Relaxed structures from a DFT study of Sb on Ga's site at the antiphase boundary on (110) in GaAs (F-43m); after sliding sideways from the ideal structure

They can include metastable forms, forms that only their symmetry keeps from distorting, and reference structures, such as a clean host or a free molecule. Many lattices were held, and may come from another functional. Learned potentials proposed many of the starting structures, and made any amorphous part.

A periodic cell with the fault and a point defect at one site (108 As, 107 Ga and 1 Sb atoms), relaxed in r2SCAN:
216
Lattice="0 11.3437 0 -12.0318 0 0 0 0 36.1827" pbc="T T T"
As -12.029 4.41 0.942
As -8.019 4.416 0.931
As -4.015 4.406 0.941
Ga -6.001 8.689 0.941
As -8.019 10.09 0.944
As -3.999 10.1 0.936
As 0 10.085 0.941
Ga -10.025 2.992 0.957
Ga -6.02 2.991 0.956
Ga -2.004 2.998 0.956
Ga -10.024 8.673 0.95
Ga -2.005 8.668 0.952
Ga -8.026 0.161 2.945
Ga -4.016 0.164 2.941
Ga -0.002 0.162 2.936
Ga -12.023 5.821 2.942
Ga -4.011 5.823 2.938
Ga -7.975 5.871 2.899
As -5.986 7.284 2.95
As -10.031 1.577 2.975
As -6.02 1.58 2.977
As -2.007 1.576 2.973
As -10.018 7.244 2.953
As -2.002 7.23 2.955
As -7.985 4.489 4.88
As -0.05 10.003 4.891
As -4.023 10.094 4.94
Ga -10.001 3.048 4.951
Ga -6.018 3.017 4.987
Ga -2 3.028 4.962
As -12.025 4.424 4.953
As -4.009 4.426 4.951
Ga -2.075 8.627 4.975
Ga -10.012 8.66 4.963
Ga -6.035 8.693 4.975
As -8.04 10.108 4.953
As -5.918 1.462 6.944
As -10.028 7.158 6.936
As -6.024 7.177 6.944
Sb -11.737 0.236 6.979
As -2.053 1.505 6.959
As -9.042 2.247 7.044
Ga -8.016 5.698 7.035
As -2.02 7.135 6.951
Ga -7.993 0.047 7.054
Ga -12.029 5.702 7.054
Ga -4.035 5.699 7.057
Ga -3.982 11.324 7.064
Ga -8.053 4.193 8.927
Ga -8.037 9.888 8.941
As -6.026 2.733 9.043
Ga -4.049 4.202 8.953
Ga -0.033 4.221 8.961
As -10.033 8.413 9.042
Ga -0.041 9.816 8.962
Ga -4.023 9.861 8.968
As -2.03 2.757 9.063
As -6.033 8.424 9.057
As -2.036 8.39 9.057
As -10.09 2.788 9.167
Ga -6.021 1.236 11.018
Ga -2.02 1.226 11.026
As -7.995 5.504 11.049
As -4.017 5.493 11.049
Ga -10.012 6.891 11.026
Ga -6.017 6.919 11.041
Ga -2.009 6.892 11.047
As -0.019 11.149 11.033
As -8.028 11.163 11.046
Ga -10.041 1.214 11.054
As -0.004 5.499 11.06
As -4.021 11.16 11.053
As -10.032 2.669 13.041
As -6.027 2.671 13.023
As -2.012 2.671 13.022
Ga -8.028 4.101 13.045
Ga -4.022 4.086 13.048
As -10.031 8.343 13.019
As -2.02 8.343 13.034
As -6.016 8.356 13.036
Ga -0.012 9.747 13.043
Ga -8.027 9.763 13.05
Ga -0.005 4.085 13.053
Ga -4.016 9.769 13.064
Ga -10.031 1.256 15.049
Ga -6.024 1.256 15.036
Ga -2.008 1.255 15.038
As -4.019 5.504 15.048
As -0.006 5.507 15.049
Ga -10.032 6.925 15.034
Ga -6.024 6.923 15.039
Ga -2.014 6.919 15.043
As -8.028 11.18 15.049
As -0.004 11.179 15.037
As -8.029 5.505 15.052
As -4.015 11.188 15.056
As -6.023 2.673 17.048
As -2.009 2.674 17.048
Ga -4.017 4.088 17.048
Ga -0.005 4.092 17.049
As -10.033 8.344 17.045
As -6.021 8.343 17.048
As -2.012 8.344 17.048
Ga -8.027 9.761 17.047
Ga -4.017 9.762 17.049
Ga -0.006 9.762 17.039
As -10.033 2.673 17.057
Ga -8.028 4.091 17.051
As -8.026 5.511 19.048
As -4.015 5.51 19.045
As -0.005 5.511 19.047
As -8.026 11.181 19.045
As -4.016 11.182 19.046
As -0.005 11.179 19.041
Ga -10.032 1.253 19.063
Ga -6.022 1.255 19.057
Ga -2.009 1.254 19.057
Ga -10.032 6.928 19.057
Ga -6.02 6.927 19.059
Ga -2.01 6.927 19.059
Ga -8.025 4.092 21.044
Ga -4.014 4.092 21.042
Ga -0.004 4.092 21.043
Ga -8.024 9.764 21.043
Ga -4.014 9.764 21.043
Ga -0.004 9.763 21.04
As -10.031 2.675 21.073
As -6.02 2.675 21.07
As -2.009 2.674 21.069
As -10.03 8.347 21.069
As -6.019 8.347 21.071
As -2.01 8.347 21.07
As -8.024 5.496 23.045
As -4.013 5.495 23.044
As -0.003 5.496 23.044
As -8.024 11.168 23.044
As -4.013 11.168 23.045
As -0.003 11.168 23.042
Ga -10.03 1.235 23.071
Ga -6.019 1.235 23.069
Ga -2.008 1.235 23.069
Ga -10.03 6.907 23.068
Ga -6.018 6.906 23.069
Ga -2.008 6.907 23.07
As -10.028 2.757 25.036
As -6.017 2.757 25.035
As -2.007 2.757 25.035
As -10.028 8.429 25.034
As -6.017 8.428 25.034
As -2.007 8.428 25.035
Ga -8.023 4.213 25.141
Ga -4.012 4.212 25.141
Ga -0.001 4.212 25.141
Ga -8.022 9.884 25.141
Ga -4.012 9.884 25.141
Ga -0.002 9.884 25.14
Ga -8.022 0.042 27.031
Ga -4.011 0.042 27.031
Ga -0.001 0.042 27.03
Ga -8.022 5.714 27.03
Ga -4.011 5.714 27.032
Ga -0.001 5.714 27.031
As -10.027 1.497 27.138
As -6.016 1.498 27.138
As -2.006 1.498 27.138
As -10.027 7.17 27.137
As -6.016 7.169 27.137
As -2.006 7.169 27.138
Ga -10.026 3.019 29.103
Ga -6.016 3.019 29.103
Ga -2.005 3.019 29.104
As -8.021 4.429 29.126
As -4.01 4.43 29.129
As 0 4.43 29.129
Ga -10.026 8.692 29.103
Ga -6.015 8.691 29.102
Ga -2.005 8.691 29.104
As -8.021 10.102 29.128
As -4.01 10.102 29.128
As 0 10.102 29.128
Ga -8.02 0.161 31.13
Ga -4.009 0.161 31.129
Ga 0.001 0.162 31.13
As -10.026 1.578 31.102
As -6.015 1.578 31.103
As -2.004 1.579 31.104
Ga -12.03 5.835 31.129
Ga -8.02 5.834 31.125
Ga -4.01 5.833 31.13
As -10.025 7.251 31.101
As -6.014 7.25 31.101
As -2.004 7.251 31.104
Ga -10.025 2.999 33.113
Ga -6.015 2.997 33.115
Ga -2.002 3.002 33.114
As -12.029 4.418 33.127
As -8.019 4.415 33.12
As -4.01 4.415 33.128
Ga -10.025 8.67 33.114
Ga -6.014 8.668 33.114
Ga -2.004 8.67 33.116
As -12.03 10.087 33.129
As -8.019 10.085 33.127
As -4.009 10.087 33.127
Ga -12.028 0.166 35.125
Ga -8.02 0.16 35.125
Ga -4.004 0.169 35.12
As -10.022 1.581 35.124
As -6.015 1.578 35.125
As -2 1.585 35.124
Ga -12.029 5.834 35.127
Ga -8.019 5.831 35.117
Ga -4.011 5.831 35.128
As -2.005 7.249 35.126
As -10.024 7.252 35.124
As -6.014 7.253 35.125

A periodic cell with the fault and a point defect at one site (108 As, 107 Ga and 1 Sb atoms), relaxed in r2SCAN:
216
Lattice="0 11.3437 0 -12.0318 0 0 0 0 36.1827" pbc="T T T"
Ga -6.019 2.983 0.941
As -12.025 4.412 0.937
As -8.014 4.409 0.927
As -4.02 4.399 0.926
Ga -10.019 8.675 0.948
As -8.018 10.092 0.938
As -4.009 10.088 0.938
As 0 10.087 0.927
Ga -10.019 2.999 0.951
Ga -2.002 3 0.951
Ga -6.017 8.671 0.951
Ga -2.008 8.664 0.95
Ga -12.009 0.228 2.876
Ga -8.029 0.161 2.939
Ga -4.028 0.166 2.933
Ga -12.026 5.83 2.935
Ga -8.019 5.812 2.931
Ga -4.041 5.821 2.913
As -10.013 7.238 2.947
As -2.029 7.205 2.933
As -10.006 1.614 2.982
As -6.025 1.587 2.968
As -2.015 1.589 2.974
As -6.031 7.253 2.962
As -11.968 9.979 4.74
Ga -1.984 3.114 4.912
As -11.978 4.441 4.941
As -8.03 4.433 4.947
As -4.03 4.452 4.937
Ga -2.033 8.66 4.921
As -4.018 10.111 4.929
Ga -6.03 3.027 4.976
Ga -9.925 8.655 4.956
Ga -6.016 8.707 4.957
As -7.999 10.136 4.965
Ga -9.998 2.957 5.075
As -6.103 1.515 6.941
As -10.019 7.163 6.939
As -6.011 7.191 6.934
As -1.995 7.169 6.944
Ga -8.159 0.137 7.039
Ga -4.098 0.06 7.039
As -10.264 1.405 6.977
As -2.202 1.712 6.971
Ga -8.002 5.717 7.044
Ga -4.01 5.727 7.046
Ga -0.001 5.707 7.047
Sb -0.966 10.752 6.999
Ga -8.015 4.224 8.941
Ga -7.988 9.945 8.903
Ga -3.995 9.889 8.932
As -10.002 2.76 9.012
As -6.014 2.77 9.045
Ga -11.976 4.237 8.963
Ga -4.03 4.255 8.964
As -6.012 8.445 9.043
As -1.994 2.851 9.113
As -9.937 8.399 9.06
As -2.031 8.354 9.11
Ga -11.967 9.731 9.166
Ga -6.014 1.247 11.011
Ga -9.991 1.287 10.997
Ga -2.022 1.252 11.019
Ga -10.01 6.898 11.05
Ga -6.03 6.933 11.025
As -8.016 11.178 11.038
As -4.01 11.172 11.037
As -12.02 5.502 11.067
As -8.012 5.493 11.052
As -4.047 5.496 11.079
Ga -2.025 6.858 11.069
As -12.011 11.221 11.076
As -10.015 2.678 13.029
As -6.016 2.666 13.029
As -1.999 2.681 13.028
As -10.018 8.364 13.027
As -6.015 8.366 13.026
As -2.002 8.353 13.03
Ga -8.015 9.786 13.048
Ga -4.005 9.775 13.047
Ga -12.018 4.092 13.058
Ga -8.011 4.096 13.056
Ga -4.018 4.083 13.066
Ga -12.028 9.772 13.059
Ga -10.02 1.261 15.04
Ga -6.013 1.255 15.042
Ga -2.002 1.262 15.04
As -8.015 5.52 15.049
Ga -10.022 6.936 15.037
Ga -6.011 6.937 15.034
Ga -1.999 6.935 15.043
As -4.005 11.187 15.049
As -12.026 5.517 15.051
As -4.006 5.517 15.052
As -12.028 11.19 15.055
As -8.019 11.187 15.055
As -10.021 2.681 17.048
As -6.01 2.68 17.047
As -2 2.681 17.049
Ga -12.025 4.099 17.049
Ga -8.015 4.099 17.047
As -10.021 8.35 17.05
As -6.009 8.351 17.048
Ga -8.016 9.766 17.05
Ga -4.004 9.768 17.048
Ga -4.005 4.099 17.05
As -1.999 8.35 17.053
Ga -12.026 9.768 17.051
As -12.025 5.515 19.048
As -8.015 5.515 19.046
As -4.005 5.515 19.048
As -12.026 11.188 19.046
As -8.015 11.187 19.046
As -4.005 11.188 19.045
Ga -10.02 1.261 19.057
Ga -6.01 1.261 19.057
Ga -2 1.261 19.058
Ga -10.02 6.931 19.059
Ga -6.009 6.932 19.057
Ga -1.999 6.931 19.062
Ga -12.025 4.095 21.043
Ga -8.015 4.095 21.042
Ga -4.005 4.095 21.044
Ga -12.025 9.768 21.042
Ga -8.015 9.767 21.042
Ga -4.005 9.768 21.042
As -10.02 2.678 21.07
As -6.01 2.678 21.07
As -1.999 2.679 21.07
As -10.02 8.35 21.07
As -6.01 8.35 21.069
As -1.999 8.351 21.071
As -12.024 5.498 23.044
As -8.014 5.497 23.043
As -4.003 5.498 23.044
As -12.024 11.17 23.043
As -8.014 11.169 23.044
As -4.003 11.17 23.044
Ga -10.019 1.236 23.069
Ga -6.009 1.235 23.068
Ga -1.998 1.236 23.068
Ga -10.019 6.908 23.068
Ga -6.009 6.908 23.067
Ga -1.998 6.908 23.069
As -10.019 2.757 25.034
As -6.009 2.756 25.033
As -1.999 2.756 25.034
As -10.019 8.428 25.034
As -6.009 8.428 25.033
As -1.999 8.428 25.034
Ga -12.025 4.211 25.14
Ga -8.014 4.212 25.14
Ga -4.004 4.212 25.14
Ga -12.025 9.883 25.139
Ga -8.014 9.883 25.14
Ga -4.004 9.884 25.14
Ga -12.025 0.041 27.028
Ga -8.015 0.04 27.03
Ga -4.004 0.04 27.029
Ga -12.025 5.712 27.03
Ga -8.015 5.713 27.03
Ga -4.005 5.712 27.03
As -10.02 1.496 27.136
As -6.009 1.495 27.135
As -1.999 1.495 27.136
As -10.02 7.168 27.136
As -6.009 7.168 27.135
As -1.999 7.167 27.135
Ga -10.021 3.017 29.102
Ga -6.011 3.016 29.101
Ga -2 3.017 29.102
As -12.026 4.426 29.125
As -8.015 4.427 29.125
As -4.006 4.426 29.125
Ga -10.021 8.689 29.101
Ga -6.01 8.689 29.101
Ga -2 8.689 29.1
As -12.026 10.099 29.123
As -8.016 10.099 29.126
As -4.005 10.099 29.125
Ga -12.027 0.16 31.123
Ga -8.017 0.159 31.127
Ga -4.006 0.16 31.126
As -10.022 1.577 31.101
As -6.012 1.576 31.099
As -2.001 1.577 31.101
Ga -12.028 5.83 31.126
Ga -8.017 5.83 31.126
Ga -4.007 5.83 31.125
As -10.022 7.246 31.098
As -6.012 7.247 31.099
As -2.001 7.246 31.097
Ga -10.023 2.996 33.114
Ga -6.013 2.996 33.111
Ga -2.002 2.997 33.114
As -12.028 4.413 33.125
As -8.018 4.413 33.123
As -4.008 4.413 33.122
Ga -10.024 8.666 33.11
Ga -6.012 8.667 33.111
Ga -2.002 8.666 33.107
As -12.029 10.083 33.117
As -8.019 10.082 33.122
As -4.006 10.083 33.121
Ga -12.03 0.16 35.11
Ga -8.022 0.158 35.118
Ga -4.007 0.157 35.12
As -10.025 1.577 35.123
As -6.015 1.57 35.115
As -2.004 1.578 35.124
Ga -12.03 5.833 35.123
Ga -8.017 5.835 35.12
Ga -4.009 5.832 35.12
As -10.025 7.252 35.122
As -6.012 7.253 35.122
As -2.003 7.252 35.119

A periodic cell with the fault and a point defect at one site (108 As, 107 Ga and 1 Sb atoms), relaxed in r2SCAN:
216
Lattice="0 11.3437 0 -12.0318 0 0 0 0 36.1827" pbc="T T T"
Ga -6.011 2.927 0.929
As -8.004 4.343 0.924
As -4.018 4.343 0.925
Ga -10.023 8.638 0.946
Ga -2.002 8.638 0.946
As -12.028 10.056 0.897
As -8.024 10.065 0.949
As -4.001 10.066 0.95
Ga -10.031 2.949 0.984
Ga -1.993 2.948 0.986
As -12.028 4.375 0.953
Ga -6.012 8.657 0.956
Ga -12.029 0.081 2.92
Ga -7.977 5.782 2.893
Ga -4.049 5.784 2.893
As -9.98 7.157 2.914
As -2.045 7.16 2.915
Ga -8.024 0.14 2.95
Ga -4.002 0.14 2.952
As -10.038 1.541 3.023
As -6.013 1.549 2.973
As -1.989 1.541 3.027
Ga -12.029 5.795 2.95
As -6.013 7.251 2.97
As -12.026 9.69 4.632
As -7.998 4.443 4.934
As -4.034 4.444 4.934
Ga -9.933 8.55 4.918
Ga -2.092 8.553 4.919
Ga -9.992 3.033 5.004
Ga -6.016 3.013 4.958
Ga -2.041 3.035 5.008
As 0 4.403 4.97
Ga -6.013 8.704 4.979
As -8.031 10.1 4.967
As -3.995 10.102 4.97
Sb -0.006 0.182 6.67
As -6.019 1.517 6.936
As -10.015 7.137 6.944
As -2.019 7.137 6.944
Ga -7.996 5.708 7.048
Ga -4.038 5.709 7.048
As -6.017 7.192 6.951
Ga -7.967 0.051 7.078
Ga -4.067 0.055 7.081
As -9.809 1.672 7.083
As -2.232 1.681 7.091
Ga -0.002 5.699 7.056
Ga -0.003 9.921 8.859
Ga -7.972 4.28 8.984
Ga -4.068 4.284 8.986
Ga -0.003 4.254 8.985
As -10.031 8.462 9.01
As -2.007 8.462 9.011
Ga -8.009 9.9 8.956
Ga -4.028 9.901 8.956
As -6.019 2.759 9.06
As -6.018 8.436 9.067
As -9.974 2.882 9.174
As -2.067 2.889 9.181
Ga -10.013 1.276 11.046
Ga -6.02 1.253 11.029
Ga -2.026 1.277 11.048
Ga -10.033 6.962 11.015
Ga -2.007 6.962 11.015
As -0.004 11.221 10.969
As -8.011 5.567 11.071
As -4.03 5.569 11.073
As -0.004 5.553 11.064
Ga -6.021 6.975 11.074
As -8.026 11.188 11.054
As -4.013 11.189 11.055
As -10.031 2.71 13.043
As -6.02 2.71 13.019
As -2.008 2.711 13.045
As -10.033 8.392 13.019
As -2.007 8.392 13.019
Ga -0.004 9.812 12.999
Ga -8.026 4.131 13.051
Ga -4.014 4.131 13.052
Ga -0.003 4.131 13.057
As -6.02 8.41 13.06
Ga -8.031 9.809 13.069
Ga -4.009 9.808 13.069
Ga -6.019 1.295 15.039
Ga -10.033 6.963 15.032
Ga -6.02 6.96 15.049
Ga -2.006 6.963 15.032
As -0.004 11.215 15.021
Ga -10.034 1.294 15.053
Ga -2.005 1.294 15.054
As -8.027 5.545 15.051
As -4.013 5.545 15.052
As -0.004 5.544 15.055
As -8.028 11.226 15.061
As -4.011 11.225 15.061
Ga -8.026 4.124 17.05
As -10.029 8.375 17.045
As -2.009 8.375 17.045
Ga -0.003 9.792 17.027
As -10.032 2.706 17.06
As -6.019 2.707 17.05
As -2.006 2.706 17.061
Ga -4.012 4.124 17.05
Ga -0.003 4.125 17.055
As -6.019 8.375 17.058
Ga -8.024 9.794 17.051
Ga -4.014 9.794 17.051
As -8.024 5.535 19.05
As -0.003 11.203 19.034
Ga -10.03 1.278 19.063
Ga -6.019 1.28 19.058
Ga -2.007 1.278 19.063
As -4.013 5.535 19.05
As -0.003 5.538 19.053
Ga -10.028 6.953 19.056
Ga -6.018 6.951 19.064
Ga -2.008 6.953 19.057
As -8.024 11.206 19.051
As -4.013 11.206 19.051
Ga -8.024 4.108 21.043
Ga -4.012 4.108 21.043
Ga -0.002 4.11 21.045
Ga -8.023 9.781 21.045
Ga -4.013 9.78 21.045
Ga -0.002 9.781 21.033
As -10.029 2.691 21.076
As -6.018 2.691 21.073
As -2.006 2.691 21.076
As -10.028 8.365 21.071
As -6.018 8.364 21.077
As -2.007 8.365 21.071
As -8.023 5.504 23.047
As -4.011 5.504 23.047
As -0.001 5.505 23.049
As -8.022 11.177 23.049
As -4.011 11.177 23.049
As -0.001 11.176 23.04
Ga -10.028 1.243 23.071
Ga -6.017 1.243 23.069
Ga -2.006 1.243 23.071
Ga -10.028 6.915 23.067
Ga -6.017 6.913 23.071
Ga -2.006 6.916 23.067
As -10.027 2.756 25.04
As -6.016 2.757 25.037
As -2.006 2.757 25.04
As -10.027 8.428 25.036
As -6.016 8.427 25.039
As -2.006 8.428 25.036
Ga -8.021 4.212 25.141
Ga -4.011 4.212 25.141
Ga 0 4.212 25.143
Ga -8.021 9.883 25.142
Ga -4.011 9.883 25.142
Ga 0 9.884 25.134
Ga -8.021 0.034 27.034
Ga -4.009 0.034 27.035
Ga 0.001 0.035 27.026
Ga -8.02 5.706 27.033
Ga -4.01 5.706 27.034
Ga 0.001 5.706 27.035
As -10.026 1.489 27.139
As -6.015 1.488 27.135
As -2.004 1.489 27.139
As -10.026 7.161 27.135
As -6.015 7.162 27.139
As -2.005 7.161 27.135
Ga -10.023 3.003 29.11
Ga -6.014 3 29.104
Ga -2.005 3.003 29.11
As -12.03 4.411 29.128
As -8.018 4.412 29.125
As -4.01 4.412 29.126
Ga -10.025 8.676 29.103
Ga -6.014 8.676 29.109
Ga -2.003 8.676 29.104
As -12.03 10.086 29.118
As -8.02 10.086 29.128
As -4.008 10.086 29.129
Ga -12.029 0.141 31.12
Ga -8.019 0.137 31.135
Ga -4.006 0.137 31.135
As -10.023 1.558 31.108
As -6.013 1.553 31.099
As -2.003 1.558 31.109
Ga -12.028 5.809 31.132
Ga -8.016 5.81 31.128
Ga -4.009 5.81 31.129
As -10.023 7.224 31.096
As -6.012 7.229 31.104
As -2.002 7.224 31.096
Ga -10.021 2.974 33.125
Ga -6.012 2.968 33.112
Ga -2.002 2.974 33.126
As -12.028 4.389 33.131
As -8.015 4.388 33.124
As -4.009 4.388 33.124
Ga -10.024 8.635 33.109
Ga -6.012 8.638 33.124
Ga -1.999 8.635 33.11
As -12.027 10.054 33.104
As -8.02 10.052 33.127
As -4.003 10.052 33.127
Ga -12.027 0.129 35.094
Ga -8.027 0.126 35.123
Ga -3.996 0.126 35.124
As -6.011 1.524 35.104
As -10.025 1.551 35.135
As -1.997 1.551 35.136
Ga -12.028 5.8 35.135
Ga -8.016 5.795 35.128
Ga -4.007 5.794 35.129
As -10.02 7.216 35.122
As -6.011 7.22 35.138
As -2.004 7.216 35.122

A periodic cell with the fault and a point defect at one site (108 As, 107 Ga and 1 Sb atoms), relaxed in r2SCAN:
216
Lattice="0 11.3437 0 -12.0318 0 0 0 0 36.1827" pbc="T T T"
Ga -10.025 3.05 0.845
Ga -6.011 3.015 0.946
Ga -2.011 3.015 0.946
As -8.011 4.444 0.914
As -4.011 4.438 0.939
As -0.01 4.443 0.914
Ga -10.026 8.701 0.933
Ga -5.989 8.706 0.918
Ga -2.033 8.708 0.917
As -8.009 10.098 0.917
As -4.011 10.145 0.913
As -0.012 10.099 0.916
As -10.025 1.525 2.748
Ga -8 0.149 2.923
Ga -4.01 0.171 2.947
Ga -0.02 0.151 2.922
Ga -7.998 5.922 2.863
Ga -4.011 5.852 2.943
Ga -0.027 5.925 2.86
As -5.991 7.31 2.939
As -2.033 7.313 2.937
As -6.017 1.593 2.964
As -2.004 1.595 2.963
As -10.027 7.294 2.952
As -7.866 4.605 4.895
As -0.17 4.617 4.893
Sb -10.037 2.986 5.036
Ga -6 3.022 4.972
Ga -2.028 3.026 4.971
As -4.015 4.439 4.952
Ga -10.027 8.702 4.982
Ga -6.024 8.7 4.983
Ga -1.998 8.7 4.982
As -12.025 10.123 4.961
As -8.029 10.121 4.961
As -4.011 10.109 4.957
As -1.995 1.497 6.95
As -6.025 1.495 6.951
As -10.028 7.174 6.953
As -6.015 7.167 6.963
As -2.009 7.169 6.963
Ga -4.009 0.044 7.061
Ga -8.02 5.723 7.081
Ga -4.012 5.707 7.061
Ga -0.006 5.724 7.082
Ga -7.951 11.288 7.134
Ga -0.066 11.291 7.133
As -10.023 1.24 7.288
Ga -12.018 4.176 8.957
Ga -8.038 4.176 8.958
Ga -4.012 4.2 8.956
Ga -7.971 9.809 9.006
Ga -0.052 9.811 9.004
Ga -4.012 9.882 8.965
As -6.017 2.744 9.061
As -2.007 2.743 9.061
As -10.028 8.419 9.068
As -5.974 8.376 9.102
As -2.05 8.378 9.102
As -10.028 2.711 9.195
Ga -6.021 1.221 11.037
Ga -2.004 1.22 11.036
Ga -10.028 6.888 11.029
Ga -10.028 1.212 11.128
As -4.012 5.437 11.08
As -8.024 5.475 11.054
As -0.001 5.474 11.053
Ga -5.997 6.859 11.055
Ga -2.026 6.859 11.053
As -8.022 11.149 11.068
As -0.003 11.149 11.068
As -4.013 11.162 11.061
As -6.025 2.654 13.04
As -1.999 2.653 13.041
As -10.028 8.332 13.029
As -6.014 8.326 13.037
As -2.011 8.326 13.036
As -10.028 2.664 13.101
Ga -8.024 4.079 13.066
Ga -4.012 4.051 13.08
Ga 0 4.079 13.065
Ga -8.018 9.745 13.065
Ga -4.012 9.748 13.059
Ga -0.007 9.744 13.065
Ga -6.021 1.236 15.049
Ga -2.002 1.236 15.05
Ga -10.028 6.917 15.044
Ga -10.028 1.239 15.089
As -8.021 5.504 15.058
As -4.012 5.495 15.06
As -0.003 5.504 15.057
Ga -6.014 6.916 15.051
Ga -2.01 6.916 15.051
As -8.024 11.163 15.065
As -4.011 11.169 15.055
As 0 11.163 15.065
As -10.028 2.668 17.08
As -6.018 2.665 17.053
As -2.006 2.664 17.053
Ga -8.022 4.084 17.055
Ga -4.012 4.081 17.056
Ga -0.002 4.084 17.054
As -10.027 8.335 17.055
As -6.014 8.337 17.058
As -2.009 8.337 17.058
Ga -0.002 9.75 17.06
Ga -8.021 9.75 17.06
Ga -4.012 9.756 17.055
As -8.021 5.507 19.049
As -0.002 5.506 19.049
As -4.012 11.181 19.049
Ga -10.028 1.25 19.079
Ga -6.018 1.251 19.063
Ga -2.005 1.25 19.063
As -4.011 5.504 19.051
Ga -10.028 6.92 19.062
Ga -6.015 6.922 19.066
Ga -2.008 6.921 19.065
As -8.022 11.178 19.052
As -0.001 11.177 19.052
Ga -8.021 4.091 21.044
Ga -4.011 4.089 21.046
Ga -0.002 4.091 21.045
Ga -8.021 9.762 21.045
Ga -4.011 9.764 21.043
Ga -0.002 9.761 21.046
As -10.027 2.677 21.08
As -6.017 2.675 21.072
As -2.006 2.674 21.071
As -10.027 8.346 21.07
As -6.016 8.347 21.072
As -2.008 8.347 21.072
As -8.021 5.501 23.041
As -4.011 5.498 23.043
As -0.001 5.501 23.041
As -8.022 11.17 23.043
As -4.011 11.172 23.041
As 0 11.17 23.043
Ga -10.027 1.236 23.071
Ga -6.017 1.236 23.068
Ga -2.005 1.237 23.068
Ga -10.027 6.91 23.067
Ga -6.015 6.909 23.068
Ga -2.007 6.909 23.068
As -10.026 2.764 25.026
As -6.016 2.763 25.029
As -2.005 2.763 25.029
As -10.026 8.435 25.03
As -6.015 8.435 25.029
As -2.006 8.435 25.029
Ga -8.021 4.218 25.135
Ga -4.011 4.217 25.138
Ga 0 4.218 25.135
Ga -8.02 9.889 25.138
Ga -4.011 9.89 25.136
Ga 0 9.888 25.137
Ga -8.02 0.051 27.023
Ga -4.01 0.053 27.022
Ga 0 0.051 27.023
Ga -8.02 5.724 27.021
Ga -4.01 5.721 27.024
Ga 0 5.723 27.021
As -10.026 1.506 27.125
As -6.016 1.507 27.131
As -2.005 1.506 27.131
As -10.026 7.177 27.131
As -6.015 7.177 27.13
As -2.006 7.177 27.13
Ga -10.026 3.033 29.078
Ga -6.016 3.031 29.092
Ga -2.004 3.032 29.092
As -8.02 4.443 29.116
As -4.01 4.44 29.121
As 0.001 4.443 29.116
Ga -10.026 8.705 29.091
Ga -6.014 8.704 29.089
Ga -2.007 8.704 29.089
As -8.019 10.112 29.118
As -4.01 10.115 29.118
As -0.001 10.112 29.118
Ga -8.02 0.175 31.115
Ga -4.01 0.178 31.116
Ga -0.001 0.175 31.115
As -10.026 1.589 31.066
As -6.017 1.592 31.091
As -2.004 1.594 31.091
Ga -4.01 5.849 31.117
Ga -8.02 5.855 31.11
Ga 0 5.855 31.11
As -10.026 7.269 31.091
As -6.013 7.267 31.088
As -2.007 7.268 31.088
Ga -10.026 3.02 33.059
Ga -6.02 3.021 33.095
Ga -2.002 3.022 33.095
As -12.03 4.438 33.103
As -8.022 4.438 33.103
As -4.011 4.43 33.112
Ga -10.026 8.69 33.102
Ga -6.012 8.69 33.096
Ga -2.009 8.69 33.096
As -8.019 10.104 33.116
As -4.011 10.111 33.114
As -0.002 10.105 33.115
Ga -8.019 0.187 35.108
Ga -4.011 0.205 35.099
Ga -0.002 0.188 35.108
As -10.026 1.603 35.056
As -6.02 1.612 35.109
As -2.001 1.612 35.109
Ga -4.011 5.845 35.11
Ga -8.015 5.86 35.098
Ga -0.006 5.86 35.098
As -10.026 7.272 35.112
As -6.007 7.272 35.104
As -2.014 7.272 35.103
